Relaxed structures from a DFT study of Cr on Pt's site in free-standing monolayer 1T-PtSe2

They can include metastable forms and reference structures, such as a clean host or a free molecule. Learned potentials proposed many of the starting structures, and made any amorphous part.

A slab (CrPt24Se50, charge +2), relaxed in HSE06:
75
Lattice="18.4601 0 0 -9.23 15.9869 0 0 0 19" pbc="T T F"
Se 1.838 1.064 8.075
Se 16.622 1.062 8.075
Se 9.23 13.861 8.073
Se 0 4.264 8.225
Se -5.539 13.856 8.224
Se 5.539 13.856 8.224
Se 9.23 1.039 8.325
Se 5.55 1.065 8.267
Se 12.909 1.065 8.267
Se 3.697 4.276 8.267
Se 7.388 4.265 8.288
Se 11.072 4.265 8.288
Se 14.763 4.275 8.267
Se -1.835 7.466 8.32
Se 1.835 7.466 8.321
Se 5.515 7.474 8.326
Se 9.23 7.455 8.288
Se 12.946 7.474 8.326
Se 7.376 10.647 8.266
Se 11.084 10.647 8.267
Se -3.682 10.665 8.32
Se 0 10.658 8.334
Se 3.682 10.665 8.32
Se -1.848 13.843 8.32
Se 1.847 13.843 8.32
Cr -9.229 15.984 8.936
Pt 3.658 0.015 9.51
Pt 14.802 0.015 9.51
Pt 1.842 3.161 9.511
Pt 16.619 3.161 9.511
Pt 7.414 12.81 9.51
Pt 11.046 12.811 9.51
Pt 5.54 3.199 9.576
Pt 9.23 3.195 9.597
Pt 12.92 3.199 9.576
Pt -3.682 6.383 9.615
Pt 0 6.367 9.603
Pt 3.682 6.384 9.615
Pt 7.382 6.396 9.597
Pt 11.078 6.396 9.597
Pt -5.543 9.606 9.615
Pt -1.848 9.592 9.631
Pt 1.848 9.592 9.631
Pt 5.543 9.606 9.615
Pt 9.23 9.589 9.576
Pt -3.717 12.804 9.602
Pt 0 12.792 9.63
Pt 3.716 12.804 9.602
Pt -1.861 15.984 9.614
Pt 1.86 15.984 9.614
Se 0.001 1.919 10.686
Se -7.568 15.027 10.686
Se 7.567 15.026 10.685
Se 3.675 2.122 10.845
Se 14.786 2.121 10.844
Se 9.23 11.743 10.844
Se 7.372 2.14 10.9
Se 11.087 2.14 10.899
Se -1.835 5.242 10.87
Se 1.835 5.242 10.87
Se 5.54 5.315 10.9
Se 9.23 5.329 10.889
Se 12.921 5.315 10.9
Se -3.702 8.52 10.923
Se 0 8.496 10.927
Se 3.702 8.521 10.923
Se 7.397 8.532 10.899
Se 11.063 8.532 10.899
Se -1.873 11.74 10.926
Se 1.873 11.74 10.926
Se -5.608 11.776 10.869
Se 5.608 11.777 10.868
Se 0 14.934 10.923
Se -3.773 14.956 10.869
Se 3.773 14.956 10.869

A slab (CrPt24Se50, charge -1, net moment 3 μB), relaxed in r2SCAN+rVV10:
75
Lattice="18.4222 0 0 -9.2111 15.9541 0 0 0 19" pbc="T T F"
Se 1.859 1.074 8.141
Se 16.564 1.074 8.141
Se 9.211 13.807 8.142
Se 5.524 1.064 8.178
Se 9.211 1.067 8.18
Se 12.899 1.064 8.178
Se 0 4.246 8.183
Se 3.684 4.252 8.177
Se 7.37 4.255 8.185
Se 11.053 4.255 8.185
Se 14.739 4.252 8.177
Se -1.844 7.442 8.178
Se 1.844 7.442 8.179
Se 5.53 7.444 8.181
Se 9.211 7.444 8.186
Se 12.893 7.444 8.18
Se -3.689 10.638 8.179
Se 0 10.637 8.175
Se 3.689 10.637 8.18
Se 7.371 10.637 8.179
Se 11.051 10.638 8.179
Se -5.534 13.831 8.185
Se -1.845 13.83 8.179
Se 1.845 13.83 8.18
Se 5.534 13.831 8.185
Cr 0 0 9.498
Pt 3.67 0.001 9.501
Pt 7.364 0 9.504
Pt 11.059 0 9.504
Pt 14.752 0 9.502
Pt -1.836 3.179 9.501
Pt 1.836 3.179 9.5
Pt 5.521 3.188 9.504
Pt 9.211 3.19 9.509
Pt 12.901 3.188 9.504
Pt -3.682 6.377 9.503
Pt 0 6.376 9.501
Pt 3.682 6.378 9.503
Pt 7.368 6.382 9.509
Pt 11.054 6.382 9.509
Pt -5.529 9.577 9.504
Pt -1.843 9.572 9.499
Pt 1.843 9.572 9.5
Pt 5.529 9.577 9.505
Pt 9.211 9.578 9.506
Pt -7.376 12.775 9.502
Pt -3.69 12.766 9.503
Pt 0 12.764 9.5
Pt 3.69 12.766 9.503
Pt 7.376 12.775 9.502
Se 3.676 2.122 10.819
Se 7.365 2.124 10.828
Se 11.057 2.124 10.829
Se 14.747 2.122 10.819
Se -1.84 5.314 10.827
Se 1.84 5.315 10.827
Se 5.522 5.316 10.829
Se 9.211 5.317 10.834
Se 12.901 5.316 10.829
Se -3.681 8.51 10.827
Se 0 8.509 10.823
Se 3.682 8.51 10.828
Se 7.368 8.513 10.83
Se 11.055 8.513 10.83
Se -5.529 11.703 10.828
Se -1.842 11.7 10.824
Se 1.842 11.7 10.824
Se 5.53 11.704 10.829
Se 9.211 11.71 10.821
Se -3.689 14.891 10.828
Se 0 14.888 10.828
Se 3.69 14.891 10.828
Se 0 2.144 10.858
Se -7.354 14.883 10.859
Se 7.355 14.882 10.859

A slab (CrPt24Se50, charge -1, net moment 3 μB), relaxed in HSE06:
75
Lattice="18.4601 0 0 -9.23 15.9869 0 0 0 19" pbc="T T F"
Se 1.873 1.082 8.158
Se 5.537 1.068 8.196
Se 9.23 1.071 8.199
Se 12.923 1.067 8.197
Se 16.587 1.082 8.158
Se 0 4.255 8.204
Se 3.693 4.261 8.196
Se 7.386 4.264 8.205
Se 11.074 4.264 8.205
Se 14.767 4.261 8.196
Se -1.848 7.456 8.195
Se 1.848 7.456 8.195
Se 5.542 7.458 8.199
Se 9.23 7.459 8.205
Se 12.918 7.458 8.199
Se -3.697 10.659 8.196
Se 0 10.658 8.19
Se 3.697 10.659 8.196
Se 7.386 10.658 8.197
Se 11.074 10.658 8.197
Se 9.23 13.824 8.159
Se -5.545 13.859 8.205
Se -1.849 13.859 8.196
Se 1.849 13.859 8.196
Se 5.545 13.859 8.205
Cr 0 0 9.5
Pt 3.682 0 9.5
Pt 7.38 0 9.5
Pt 11.08 0 9.5
Pt 14.779 0 9.5
Pt -1.841 3.189 9.5
Pt 1.841 3.189 9.5
Pt 5.534 3.195 9.502
Pt 9.23 3.197 9.507
Pt 12.927 3.195 9.502
Pt -3.69 6.391 9.5
Pt 0 6.39 9.498
Pt 3.69 6.391 9.5
Pt 7.384 6.395 9.507
Pt 11.077 6.395 9.507
Pt -5.54 9.596 9.5
Pt -1.846 9.592 9.493
Pt 1.847 9.592 9.493
Pt 5.54 9.596 9.5
Pt 9.23 9.597 9.502
Pt -7.389 12.798 9.5
Pt -3.696 12.792 9.498
Pt 0 12.79 9.493
Pt 3.696 12.792 9.499
Pt 7.389 12.798 9.5
Se 3.685 2.128 10.796
Se 7.381 2.128 10.805
Se 11.079 2.128 10.805
Se 14.775 2.127 10.796
Se 0 2.163 10.841
Se -1.844 5.329 10.804
Se 1.844 5.329 10.803
Se 5.533 5.328 10.805
Se 9.23 5.329 10.811
Se 12.927 5.328 10.805
Se -3.688 8.529 10.801
Se 0 8.528 10.796
Se 3.688 8.529 10.801
Se 7.382 8.531 10.805
Se 11.078 8.531 10.805
Se -5.537 11.726 10.804
Se -1.844 11.723 10.796
Se 1.844 11.723 10.796
Se 5.537 11.726 10.804
Se 9.23 11.732 10.796
Se -7.357 14.906 10.842
Se -3.693 14.919 10.804
Se 0 14.916 10.802
Se 3.694 14.919 10.804
Se 7.357 14.905 10.842

A slab (CrPt24Se50, charge -2, net moment 2 μB), relaxed in r2SCAN+rVV10:
75
Lattice="18.4222 0 0 -9.2111 15.9541 0 0 0 19" pbc="T T F"
Se 1.857 1.071 8.14
Se 16.565 1.072 8.141
Se 9.212 13.811 8.139
Se 5.521 1.069 8.18
Se 9.212 1.064 8.179
Se 12.901 1.069 8.181
Se -0.001 4.237 8.175
Se 3.687 4.246 8.179
Se 14.736 4.247 8.18
Se 7.369 4.254 8.201
Se 11.054 4.254 8.199
Se -1.835 7.442 8.158
Se 1.835 7.443 8.157
Se 5.528 7.444 8.177
Se 9.211 7.445 8.201
Se 12.896 7.445 8.177
Se -3.685 10.642 8.156
Se -0.001 10.635 8.162
Se 3.685 10.642 8.158
Se 7.377 10.638 8.177
Se 11.046 10.638 8.178
Se -5.541 13.836 8.174
Se -1.848 13.824 8.155
Se 1.848 13.824 8.158
Se 5.541 13.837 8.175
Cr 0 0 9.5
Pt 3.671 0 9.5
Pt 7.366 -0.001 9.5
Pt 11.057 0 9.501
Pt 14.751 0 9.501
Pt -1.835 3.179 9.501
Pt 1.835 3.179 9.5
Pt 5.519 3.187 9.512
Pt 9.213 3.18 9.517
Pt 12.902 3.187 9.514
Pt -3.684 6.378 9.501
Pt 0 6.373 9.488
Pt 3.683 6.378 9.499
Pt 7.36 6.387 9.517
Pt 11.064 6.386 9.516
Pt -5.528 9.576 9.498
Pt -1.852 9.568 9.483
Pt 1.85 9.568 9.482
Pt 5.529 9.575 9.498
Pt 9.211 9.581 9.511
Pt -7.376 12.775 9.499
Pt -3.69 12.767 9.486
Pt -0.001 12.775 9.483
Pt 3.691 12.768 9.487
Pt 7.376 12.775 9.499
Se 3.67 2.118 10.825
Se 7.364 2.131 10.841
Se 11.058 2.131 10.844
Se 14.752 2.119 10.826
Se -1.835 5.316 10.821
Se 1.835 5.316 10.821
Se 5.528 5.311 10.843
Se 9.213 5.316 10.837
Se 12.894 5.311 10.844
Se -3.685 8.51 10.821
Se 0 8.509 10.799
Se 3.683 8.51 10.82
Se 7.374 8.513 10.841
Se 11.049 8.513 10.84
Se -5.524 11.707 10.819
Se -1.843 11.7 10.8
Se 1.842 11.7 10.798
Se 5.525 11.707 10.82
Se 9.212 11.716 10.824
Se -3.69 14.884 10.82
Se -0.001 14.891 10.823
Se 3.69 14.884 10.821
Se 0 2.144 10.861
Se -7.354 14.882 10.859
Se 7.355 14.882 10.86

A slab (CrPt24Se50, charge -2, net moment 4 μB), relaxed in r2SCAN+rVV10:
75
Lattice="18.4222 0 0 -9.2111 15.9541 0 0 0 19" pbc="T T F"
Se 1.858 1.071 8.139
Se 16.565 1.072 8.142
Se 9.213 13.81 8.139
Se 5.522 1.07 8.179
Se 9.211 1.063 8.181
Se 12.9 1.07 8.183
Se -0.001 4.241 8.179
Se 3.686 4.246 8.177
Se 14.735 4.247 8.183
Se 7.369 4.256 8.2
Se 11.055 4.254 8.202
Se -1.832 7.445 8.16
Se 1.829 7.446 8.158
Se 5.527 7.445 8.176
Se 9.21 7.445 8.201
Se 12.896 7.446 8.181
Se -3.685 10.644 8.157
Se 0.001 10.635 8.165
Se 3.678 10.647 8.158
Se 7.377 10.639 8.177
Se 11.046 10.637 8.18
Se -5.54 13.834 8.178
Se -1.849 13.824 8.157
Se 1.848 13.818 8.16
Se 5.538 13.835 8.178
Cr -0.001 0.001 9.501
Pt 3.671 0 9.501
Pt 11.057 0 9.504
Pt 14.752 0 9.502
Pt -1.835 3.179 9.502
Pt 1.835 3.178 9.499
Pt 5.52 3.19 9.511
Pt 9.213 3.18 9.517
Pt 12.902 3.187 9.516
Pt -3.683 6.379 9.505
Pt -0.001 6.375 9.492
Pt 3.685 6.376 9.498
Pt 7.358 6.388 9.518
Pt 11.064 6.386 9.518
Pt -5.526 9.576 9.501
Pt -1.854 9.567 9.487
Pt 1.849 9.569 9.485
Pt 5.532 9.574 9.498
Pt 9.209 9.579 9.512
Pt -7.376 12.776 9.501
Pt -3.69 12.767 9.489
Pt -0.001 12.777 9.486
Pt 3.69 12.768 9.491
Pt 7.376 12.776 9.499
Pt -1.845 15.951 9.501
Se 3.671 2.121 10.822
Se 7.363 2.13 10.84
Se 11.059 2.138 10.848
Se 14.751 2.12 10.827
Se -1.834 5.316 10.825
Se 1.837 5.315 10.82
Se 5.53 5.308 10.846
Se 9.215 5.315 10.838
Se 12.889 5.308 10.849
Se -3.687 8.509 10.827
Se -0.001 8.51 10.803
Se 3.683 8.51 10.816
Se 7.379 8.511 10.846
Se 11.048 8.513 10.841
Se -5.524 11.708 10.822
Se -1.843 11.7 10.802
Se 1.841 11.7 10.803
Se 5.526 11.706 10.82
Se 9.21 11.714 10.822
Se -3.69 14.885 10.822
Se -0.001 14.893 10.827
Se 3.691 14.885 10.825
Se 0.001 2.143 10.861
Se -7.354 14.882 10.861
Se 7.355 14.882 10.861

A slab (CrPt24Se50, charge -2, net moment 2 μB), relaxed in r2SCAN+rVV10:
75
Lattice="18.4222 0 0 -9.2111 15.9541 0 0 0 19" pbc="T T F"
Se 1.857 1.071 8.14
Se 16.565 1.072 8.141
Se 9.212 13.811 8.139
Se 5.522 1.07 8.18
Se 9.212 1.064 8.18
Se 12.901 1.07 8.181
Se -0.001 4.237 8.175
Se 3.687 4.247 8.179
Se 14.736 4.247 8.18
Se 7.369 4.254 8.202
Se 11.055 4.254 8.2
Se -1.835 7.443 8.159
Se 1.835 7.443 8.157
Se 5.528 7.445 8.178
Se 9.212 7.445 8.201
Se 12.896 7.445 8.177
Se -3.685 10.642 8.156
Se -0.001 10.635 8.162
Se 3.685 10.642 8.158
Se 7.377 10.638 8.178
Se 11.046 10.638 8.178
Se -5.541 13.836 8.174
Se -1.848 13.824 8.156
Se 1.848 13.824 8.159
Se 5.541 13.837 8.175
Cr 0 0 9.5
Pt 3.671 0 9.5
Pt 7.366 -0.001 9.5
Pt 11.057 0 9.502
Pt 14.752 0 9.501
Pt -1.835 3.179 9.501
Pt 1.836 3.179 9.5
Pt 5.52 3.187 9.512
Pt 9.213 3.18 9.517
Pt 12.902 3.187 9.514
Pt -3.684 6.378 9.501
Pt 0 6.373 9.488
Pt 3.683 6.379 9.5
Pt 7.36 6.387 9.518
Pt 11.064 6.386 9.517
Pt -5.528 9.576 9.499
Pt -1.852 9.568 9.483
Pt 1.85 9.568 9.482
Pt 5.529 9.575 9.499
Pt 9.211 9.581 9.511
Pt -7.376 12.776 9.499
Pt -3.69 12.767 9.486
Pt -0.001 12.775 9.483
Pt 3.692 12.768 9.488
Pt 7.376 12.775 9.499
Se 3.67 2.118 10.825
Se 7.364 2.131 10.842
Se 11.059 2.131 10.844
Se 14.753 2.119 10.826
Se -1.835 5.316 10.821
Se 1.835 5.316 10.821
Se 5.528 5.311 10.843
Se 9.212 5.316 10.838
Se 12.894 5.311 10.845
Se -3.685 8.51 10.821
Se 0 8.509 10.799
Se 3.683 8.51 10.82
Se 7.374 8.513 10.841
Se 11.049 8.513 10.84
Se -5.524 11.708 10.819
Se -1.843 11.7 10.8
Se 1.842 11.7 10.798
Se 5.525 11.707 10.82
Se 9.212 11.716 10.824
Se -3.69 14.884 10.82
Se -0.001 14.891 10.824
Se 3.69 14.884 10.822
Se 0 2.144 10.861
Se -7.354 14.882 10.859
Se 7.355 14.882 10.86

A slab (CrPt24Se50, charge -2, net moment 2 μB), relaxed in HSE06:
75
Lattice="18.4601 0 0 -9.23 15.9869 0 0 0 19" pbc="T T F"
Se 1.871 1.081 8.157
Se 5.534 1.073 8.198
Se 9.23 1.064 8.196
Se 12.928 1.072 8.197
Se 16.59 1.082 8.156
Se 0 4.246 8.198
Se 3.696 4.256 8.2
Se 7.384 4.262 8.225
Se 11.076 4.263 8.225
Se 14.765 4.257 8.201
Se -1.843 7.455 8.181
Se 1.844 7.455 8.182
Se 5.537 7.459 8.201
Se 9.23 7.461 8.226
Se 12.922 7.46 8.205
Se -3.691 10.665 8.182
Se 0.002 10.661 8.188
Se 3.688 10.665 8.181
Se 7.392 10.658 8.199
Se 11.069 10.659 8.204
Se 1.85 13.849 8.182
Se 9.232 13.827 8.157
Se -5.552 13.862 8.198
Se -1.85 13.852 8.183
Se 5.552 13.863 8.194
Cr -0.001 0 9.501
Pt 3.681 0.001 9.499
Pt 7.381 0.003 9.5
Pt 11.079 0.003 9.499
Pt 14.779 0 9.498
Pt -1.84 3.188 9.501
Pt 1.841 3.188 9.5
Pt 5.532 3.193 9.512
Pt 9.23 3.184 9.518
Pt 12.928 3.192 9.512
Pt -3.688 6.393 9.503
Pt -0.001 6.388 9.488
Pt 3.69 6.392 9.501
Pt 7.375 6.401 9.518
Pt 11.084 6.4 9.518
Pt -5.537 9.596 9.504
Pt -1.858 9.585 9.485
Pt 1.856 9.586 9.485
Pt 5.54 9.595 9.501
Pt 9.229 9.6 9.513
Pt -7.389 12.799 9.502
Pt -3.699 12.792 9.491
Pt 0 12.799 9.485
Pt 3.699 12.793 9.488
Pt 7.39 12.799 9.498
Se 3.678 2.123 10.803
Se 7.377 2.134 10.821
Se 11.083 2.137 10.821
Se 14.782 2.123 10.803
Se 0.001 2.162 10.844
Se -1.837 5.328 10.803
Se 1.838 5.329 10.801
Se 5.535 5.325 10.819
Se 9.232 5.333 10.816
Se 12.923 5.324 10.819
Se -3.694 8.524 10.808
Se 0 8.525 10.777
Se 3.693 8.525 10.803
Se 7.394 8.527 10.822
Se 11.068 8.528 10.822
Se -5.535 11.732 10.804
Se -1.846 11.723 10.779
Se 1.847 11.724 10.777
Se 5.537 11.732 10.799
Se 9.229 11.742 10.804
Se -7.357 14.908 10.844
Se -3.696 14.916 10.799
Se 0 14.921 10.798
Se 3.697 14.916 10.797
Se 7.357 14.906 10.843

A slab (CrPt24Se50, charge +2), relaxed in HSE06:
75
Lattice="18.4601 0 0 -9.23 15.9869 0 0 0 19" pbc="T T F"
Se 16.608 1.084 8.019
Se 9.242 13.843 8.018
Se 5.509 1.048 8.137
Se 13.002 1.043 8.135
Se 9.251 1.053 8.131
Se 3.662 4.248 8.138
Se 0.01 4.287 8.108
Se 7.378 4.26 8.117
Se 11.098 4.262 8.113
Se 14.791 4.288 8.109
Se 1.85 7.479 8.147
Se 5.538 7.485 8.131
Se 9.24 7.479 8.112
Se 12.956 7.48 8.143
Se 7.404 10.739 8.135
Se 11.109 10.664 8.107
Se -1.828 13.849 8.145
Se -5.512 13.853 8.106
Se 5.543 13.858 8.112
Se -1.823 7.48 8.158
Se -3.663 10.667 8.157
Se 0.017 10.668 8.172
Se 3.698 10.683 8.152
Se 1.871 13.848 8.152
Se 1.594 0.921 8.355
Cr 8.707 15.685 9.332
Pt 7.387 0.008 9.429
Pt 11.116 0.01 9.431
Pt -1.83 3.197 9.382
Pt 1.807 3.165 9.424
Pt 5.53 3.193 9.425
Pt 9.24 3.201 9.414
Pt 12.947 3.2 9.409
Pt -3.673 6.4 9.442
Pt 0.017 6.403 9.449
Pt 3.701 6.394 9.43
Pt 7.392 6.401 9.415
Pt 11.089 6.402 9.414
Pt -5.524 9.606 9.441
Pt 5.566 9.622 9.431
Pt 9.245 9.613 9.409
Pt -7.377 12.803 9.379
Pt -3.677 12.8 9.447
Pt 7.415 12.86 9.435
Pt -5.586 15.969 9.423
Pt 5.614 15.978 9.436
Pt -1.828 9.603 9.47
Pt 1.866 9.602 9.462
Pt 0.018 12.802 9.461
Pt 3.715 12.803 9.458
Se -0.058 1.944 10.601
Se -7.577 14.964 10.598
Se 3.674 2.121 10.73
Se 7.388 2.147 10.721
Se 11.097 2.15 10.718
Se 14.807 2.141 10.726
Se -1.825 5.298 10.732
Se 1.864 5.296 10.723
Se 5.553 5.325 10.721
Se 9.239 5.334 10.708
Se 12.926 5.32 10.716
Se 3.735 8.527 10.731
Se 7.411 8.536 10.718
Se 11.07 8.535 10.715
Se -5.555 11.758 10.729
Se 5.599 11.761 10.74
Se 9.258 11.752 10.724
Se -3.712 14.953 10.721
Se 0.021 14.958 10.73
Se 3.754 14.955 10.74
Se -3.687 8.529 10.758
Se 0.023 8.523 10.767
Se -1.838 11.746 10.766
Se 1.875 11.741 10.769
Se 7.346 14.898 10.982

A slab (CrPt24Se50, charge +2, net moment 2 μB), relaxed in HSE06:
75
Lattice="18.4601 0 0 -9.23 15.9869 0 0 0 19" pbc="T T F"
Se 1.854 1.067 8.109
Se 16.578 1.067 8.103
Se 9.217 13.812 8.103
Se 5.5 1.045 8.194
Se 9.219 1.048 8.199
Se 12.936 1.047 8.194
Se -0.01 4.232 8.186
Se 3.66 4.238 8.191
Se 7.364 4.249 8.192
Se 11.07 4.25 8.195
Se 14.776 4.238 8.193
Se -1.851 7.443 8.2
Se 1.828 7.445 8.2
Se 5.518 7.456 8.196
Se 9.218 7.457 8.191
Se 12.918 7.454 8.199
Se -0.01 10.647 8.201
Se -3.703 10.655 8.199
Se 3.681 10.656 8.201
Se 7.376 10.671 8.19
Se 11.061 10.672 8.191
Se -1.863 13.842 8.199
Se 1.844 13.843 8.201
Se -5.567 13.856 8.19
Se 5.544 13.853 8.189
Pt 1.817 3.148 9.501
Pt 16.628 3.146 9.497
Pt 5.515 3.177 9.496
Pt 9.22 3.183 9.498
Pt 12.927 3.179 9.497
Pt -0.007 6.364 9.506
Pt 3.677 6.37 9.502
Pt 7.373 6.384 9.496
Pt 11.069 6.385 9.498
Pt 14.768 6.369 9.502
Pt -1.854 9.577 9.504
Pt 1.841 9.577 9.507
Pt 5.538 9.593 9.502
Pt 9.222 9.595 9.493
Pt 12.908 9.594 9.5
Pt -3.712 12.785 9.505
Pt -0.006 12.779 9.505
Pt 3.698 12.785 9.509
Pt 7.396 12.811 9.501
Pt 11.045 12.814 9.5
Pt -5.591 15.974 9.505
Pt -1.869 15.974 9.501
Pt 1.854 15.976 9.503
Pt 5.574 15.973 9.502
Cr 9.218 15.966 9.497
Se 3.669 2.108 10.815
Se 7.371 2.119 10.802
Se 11.078 2.121 10.803
Se 14.782 2.107 10.812
Se -1.845 5.286 10.809
Se 1.839 5.288 10.812
Se 5.533 5.306 10.803
Se 9.225 5.315 10.802
Se 12.918 5.308 10.803
Se -3.703 8.509 10.804
Se -0.003 8.502 10.81
Se 3.697 8.507 10.807
Se 7.387 8.517 10.802
Se 11.066 8.519 10.801
Se -5.562 11.727 10.808
Se -1.856 11.712 10.807
Se 1.849 11.712 10.811
Se 5.553 11.725 10.813
Se 9.224 11.729 10.813
Se -3.719 14.915 10.81
Se -0.004 14.915 10.804
Se 3.712 14.916 10.812
Se -0.004 2.136 10.891
Se -7.368 14.893 10.897
Se 7.356 14.891 10.896

A slab (CrPt24Se50, charge +1, net moment 1 μB), relaxed in HSE06:
75
Lattice="18.4601 0 0 -9.23 15.9869 0 0 0 19" pbc="T T F"
Se 1.855 1.071 8.111
Se 16.573 1.071 8.111
Se 9.214 13.818 8.111
Se 5.502 1.048 8.193
Se 9.215 1.048 8.199
Se 12.927 1.047 8.193
Se -0.015 4.236 8.192
Se 3.659 4.24 8.193
Se 14.771 4.24 8.191
Se 7.362 4.251 8.192
Se 11.066 4.25 8.19
Se -1.854 7.447 8.204
Se 1.825 7.447 8.206
Se 5.515 7.456 8.199
Se 9.214 7.459 8.19
Se 12.914 7.456 8.196
Se -0.015 10.649 8.209
Se -3.707 10.657 8.203
Se 3.676 10.657 8.206
Se 7.371 10.672 8.192
Se 11.058 10.672 8.191
Se -1.868 13.843 8.205
Se 1.837 13.843 8.206
Se -5.568 13.856 8.191
Se 5.537 13.855 8.194
Pt 1.812 3.155 9.5
Pt 5.511 3.181 9.493
Pt 9.215 3.186 9.492
Pt 12.919 3.181 9.491
Pt 16.618 3.155 9.499
Pt -0.015 6.371 9.508
Pt 3.67 6.374 9.501
Pt 7.367 6.387 9.492
Pt 11.063 6.387 9.491
Pt 14.76 6.374 9.499
Pt -1.863 9.582 9.508
Pt 1.832 9.582 9.509
Pt 5.529 9.595 9.501
Pt 9.215 9.598 9.491
Pt 12.9 9.595 9.498
Pt -3.72 12.788 9.507
Pt -0.016 12.782 9.509
Pt 3.688 12.787 9.51
Pt 7.387 12.814 9.5
Pt 11.041 12.815 9.498
Pt -5.591 15.978 9.5
Pt -1.875 15.978 9.501
Pt 1.844 15.978 9.501
Pt 5.56 15.978 9.5
Cr 9.214 15.98 9.5
Se 3.662 2.114 10.808
Se 7.362 2.126 10.796
Se 11.068 2.126 10.795
Se 14.768 2.114 10.807
Se -1.858 5.296 10.807
Se 1.828 5.297 10.808
Se 5.523 5.313 10.796
Se 9.215 5.32 10.792
Se 12.907 5.313 10.794
Se -3.715 8.513 10.801
Se -0.016 8.51 10.809
Se 3.684 8.513 10.803
Se 7.376 8.522 10.795
Se 11.055 8.522 10.793
Se -5.572 11.729 10.805
Se -1.868 11.718 10.809
Se 1.836 11.718 10.81
Se 5.541 11.729 10.808
Se 9.215 11.733 10.806
Se -3.729 14.921 10.807
Se -0.015 14.92 10.803
Se 3.698 14.921 10.809
Se -0.015 2.151 10.889
Se -7.375 14.899 10.888
Se 7.344 14.898 10.889

A slab (CrPt24Se50, charge +1, net moment 1 μB), relaxed in rev-vdW-DF2:
75
Lattice="18.5935 0 0 -9.2967 16.1024 0 0 0 19" pbc="T T F"
Se 16.663 1.115 7.983
Se 1.74 1.06 8.282
Se 5.549 1.061 8.286
Se 9.307 1.055 8.287
Se 13.059 1.05 8.256
Se 0.025 4.275 8.254
Se 3.69 4.265 8.29
Se 7.433 4.282 8.279
Se 11.169 4.286 8.266
Se 14.916 4.268 8.256
Se -1.848 7.506 8.273
Se 1.851 7.509 8.283
Se 5.576 7.515 8.275
Se 9.305 7.524 8.279
Se 13.037 7.515 8.287
Se -3.726 10.742 8.272
Se -0.003 10.736 8.276
Se 3.72 10.745 8.283
Se 7.448 10.774 8.291
Se 11.152 10.766 8.286
Se 1.873 13.949 8.272
Se 5.608 13.944 8.255
Se -5.624 13.981 8.259
Se -1.869 13.958 8.272
Se 9.249 14.064 8.282
Cr 18.232 0.207 9.514
Pt 3.633 0.018 9.587
Pt 7.423 -0.001 9.602
Pt 14.964 0.002 9.555
Pt 16.777 3.143 9.554
Pt 1.834 3.194 9.632
Pt 5.567 3.211 9.606
Pt 9.304 3.213 9.597
Pt 13.04 3.206 9.574
Pt -3.697 6.411 9.595
Pt 0.005 6.422 9.604
Pt 3.717 6.429 9.599
Pt 7.441 6.439 9.596
Pt 11.166 6.438 9.597
Pt -5.584 9.675 9.602
Pt -1.864 9.662 9.594
Pt 1.861 9.661 9.6
Pt 5.587 9.669 9.599
Pt 9.3 9.675 9.606
Pt -3.749 12.899 9.581
Pt -0.003 12.886 9.594
Pt 3.738 12.887 9.604
Pt 7.448 12.916 9.632
Pt 11.098 12.946 9.587
Pt 1.896 16.098 9.594
Se 3.703 2.138 10.941
Se 7.437 2.149 10.923
Se 11.184 2.15 10.91
Se 14.908 2.128 10.906
Se -1.838 5.285 10.898
Se 13.027 5.341 10.911
Se 1.866 5.357 10.939
Se 5.581 5.364 10.922
Se 9.303 5.364 10.916
Se -3.72 8.571 10.914
Se -0.004 8.578 10.921
Se 3.728 8.583 10.916
Se 7.442 8.587 10.923
Se 11.154 8.587 10.924
Se -5.62 11.843 10.903
Se -1.881 11.821 10.908
Se 1.866 11.817 10.921
Se 5.59 11.808 10.939
Se 9.296 11.826 10.942
Se -3.77 15.048 10.902
Se 0.014 15.039 10.914
Se -7.607 15.126 10.86
Se 3.8 15.052 10.898
Se 0.005 2.124 11.016
Se 7.459 15.036 11.017
